Relaxed structures: Si/Ge on Si0.78125Ge0.21875(001)

Each layer is strained to the substrate's lattice, and an alloy is one quasirandom cell.

A superlattice of the two layers (Ge12Si12), relaxed in r2SCAN:
24
Lattice="3.875 0 0 0 3.875 0 0 0 33.5118" pbc="T T T"
Si 0 0 0.687
Si 1.937 0 2.028
Si 1.937 1.937 3.375
Si 0 1.937 4.723
Si 0 0 6.071
Si 1.937 0 7.418
Si 1.937 1.937 8.766
Si 0 1.937 10.114
Si 0 0 11.461
Si 1.937 0 12.809
Si 1.937 1.937 14.156
Si 0 1.937 15.497
Ge 0 0 16.888
Ge 1.937 0 18.339
Ge 1.937 1.937 19.785
Ge 0 1.937 21.231
Ge 0 0 22.678
Ge 1.937 0 24.125
Ge 1.937 1.937 25.572
Ge 0 1.937 27.018
Ge 0 0 28.464
Ge 1.937 0 29.91
Ge 1.937 1.937 31.356
Ge 0 1.937 32.807
